Relaxed point defects in Y8WMo7O24 (P1)

Each is one defect in a periodic cell, named by the atoms that it adds and removes. Nearby atoms may have rearranged, and its site needn't be the most stable one. Unless it was free, the lattice is the bulk crystal's, which may come from another functional.

One Mo vacancy (Mo27O96W4Y32), relaxed in r2SCAN+U:
159
Lattice="10.8522 -0.0001 7.8437 10.8756 0.0004 -7.8457 -10.8871 11.6134 15.69" pbc="T T T"
Y 10.787 0.398 -5.85
O 9.101 1.847 -4.43
O 6.419 1.079 -3.456
O 11.714 1.262 -3.534
O 8.963 0.359 -1.961
Y 8.038 2.47 -1.957
O 3.438 0.336 -1.922
O 14.296 0.354 -1.75
O 11.93 1.106 -0.665
O 17.26 1.07 -0.557
O 6.498 1.16 -0.638
O 7.17 3.975 -0.466
Mo 10.933 2.891 -0.096
W 13.584 0.009 0.028
Mo 5.432 2.86 0.022
O 3.688 1.691 0.541
O 9.206 1.78 0.487
O 4.364 4.615 0.598
O 14.593 1.639 0.716
O 11.613 2.521 1.886
O 0.666 2.603 1.934
Y 8.258 3.277 1.892
Y 5.34 6.186 1.926
Y 10.708 0.408 1.973
Y 16.226 0.357 2.036
O 6.172 2.521 1.971
O 16.999 2.509 1.981
Y 2.818 3.299 1.984
Y 13.687 3.302 2.029
O 7.417 5.414 1.951
Y 5.173 0.398 2.203
O 9.128 1.778 3.35
O 9.794 4.65 3.296
O 14.527 1.836 3.536
O 3.717 1.951 3.452
O 4.505 4.801 3.485
O 3.702 7.621 3.496
W -0.056 2.934 3.848
Mo 8.127 0.002 3.907
W 10.838 2.912 3.859
Mo 5.455 2.966 3.929
Mo 2.71 5.814 3.906
Mo 8.14 5.813 3.919
Mo 16.292 2.908 3.956
O 1.68 3.989 4.234
O 12.594 3.983 4.335
O 6.399 1.118 4.392
O 11.839 1.104 4.355
O 0.936 6.862 4.36
O 7.159 4.057 4.537
O 6.478 6.962 4.545
Y 2.608 2.367 5.551
Y 13.442 2.522 5.803
O -0.734 3.276 5.763
O 10.092 3.291 5.823
Y 2.604 8.316 5.832
O 8.851 0.388 5.877
Y 7.996 2.509 5.919
O 4.669 3.252 5.896
O 15.54 3.264 5.914
Y 0.146 5.43 5.931
Y 5.522 5.407 5.879
Y 10.939 5.436 5.9
O -1.953 6.163 5.879
O 3.446 6.194 5.883
O 8.862 6.204 5.89
O 1.727 4.024 7.126
O 1.68 9.984 7.123
O 11.891 1.166 7.212
O 12.537 4.051 7.227
O 1.079 7.009 7.237
O 11.907 7.003 7.23
O 7.104 3.98 7.404
O 6.328 6.883 7.417
Mo 10.836 2.925 7.781
Mo -2.695 5.789 7.84
Mo 2.714 5.806 7.847
Mo 8.105 5.82 7.848
Mo 13.56 5.813 7.838
Mo 0.049 8.758 7.829
Mo 5.366 2.846 7.863
Mo 5.346 8.717 7.936
O -0.905 4.734 8.248
O 9.11 1.817 8.313
O 9.883 4.756 8.279
O -1.659 7.594 8.31
O 9.113 7.635 8.31
O -0.994 10.526 8.377
O 4.349 4.605 8.458
O 3.688 7.578 8.548
O 1.924 11.295 9.593
Y 8.18 3.296 9.735
Y -2.61 9.089 9.735
O 1.963 5.413 9.796
O 7.376 5.429 9.812
O 12.814 5.451 9.788
Y -0.108 6.22 9.819
Y 5.27 6.201 9.791
Y 10.73 6.235 9.788
O 11.596 8.349 9.767
O 0.754 8.376 9.796
Y 8.212 9.12 9.821
O -4.694 8.32 9.876
O 6.156 8.305 9.864
Y 2.826 9.303 10.187
O 9.814 4.619 11.138
O -1.763 7.575 11.155
O 9.16 7.561 11.184
O 4.465 4.743 11.337
O -0.955 10.537 11.29
O 3.694 7.625 11.437
O 4.534 10.466 11.424
Mo -0.049 8.659 11.748
Mo 10.848 8.701 11.735
Mo 2.689 5.809 11.774
Mo 8.142 5.79 11.766
Mo -5.428 8.702 11.831
Mo 5.481 8.671 11.842
Mo -2.707 11.607 11.788
O 0.864 6.795 12.159
O 7.126 4.019 12.335
O 1.677 9.686 12.252
O -3.724 9.843 12.344
O 7.224 9.775 12.292
O 6.503 6.905 12.393
Y 0.252 11.199 13.481
Y 5.406 11.231 13.586
Y 5.52 5.401 13.732
O 3.433 6.173 13.74
Y 2.639 8.341 13.697
O -0.773 9.111 13.713
O 10.136 9.083 13.707
Y -5.305 11.201 13.715
Y -2.856 8.339 13.798
Y 8.059 8.301 13.779
O -6.21 9.095 13.794
O 4.728 9.069 13.808
O 1.701 9.939 15.138
O -3.806 9.842 15.193
O 6.371 6.857 15.268
O 7.202 9.733 15.284
Mo -0.031 8.758 15.661
W -8.197 11.609 15.674
Mo -2.739 11.609 15.692
Mo 8.113 11.603 15.68
Mo 5.418 8.703 15.757
O 3.705 7.573 16.292
O -1.099 10.446 16.343
O 4.337 10.445 16.348
O -6.551 10.499 16.372
O 1.966 11.276 17.623
Y 2.817 9.089 17.734
O 7.416 11.23 17.66
O -3.542 11.251 17.652
O -0.979 10.55 19.175
O 4.434 10.518 19.189
Mo 2.688 11.611 19.617
O 1.742 9.765 19.999
Y 0.029 11.242 21.487
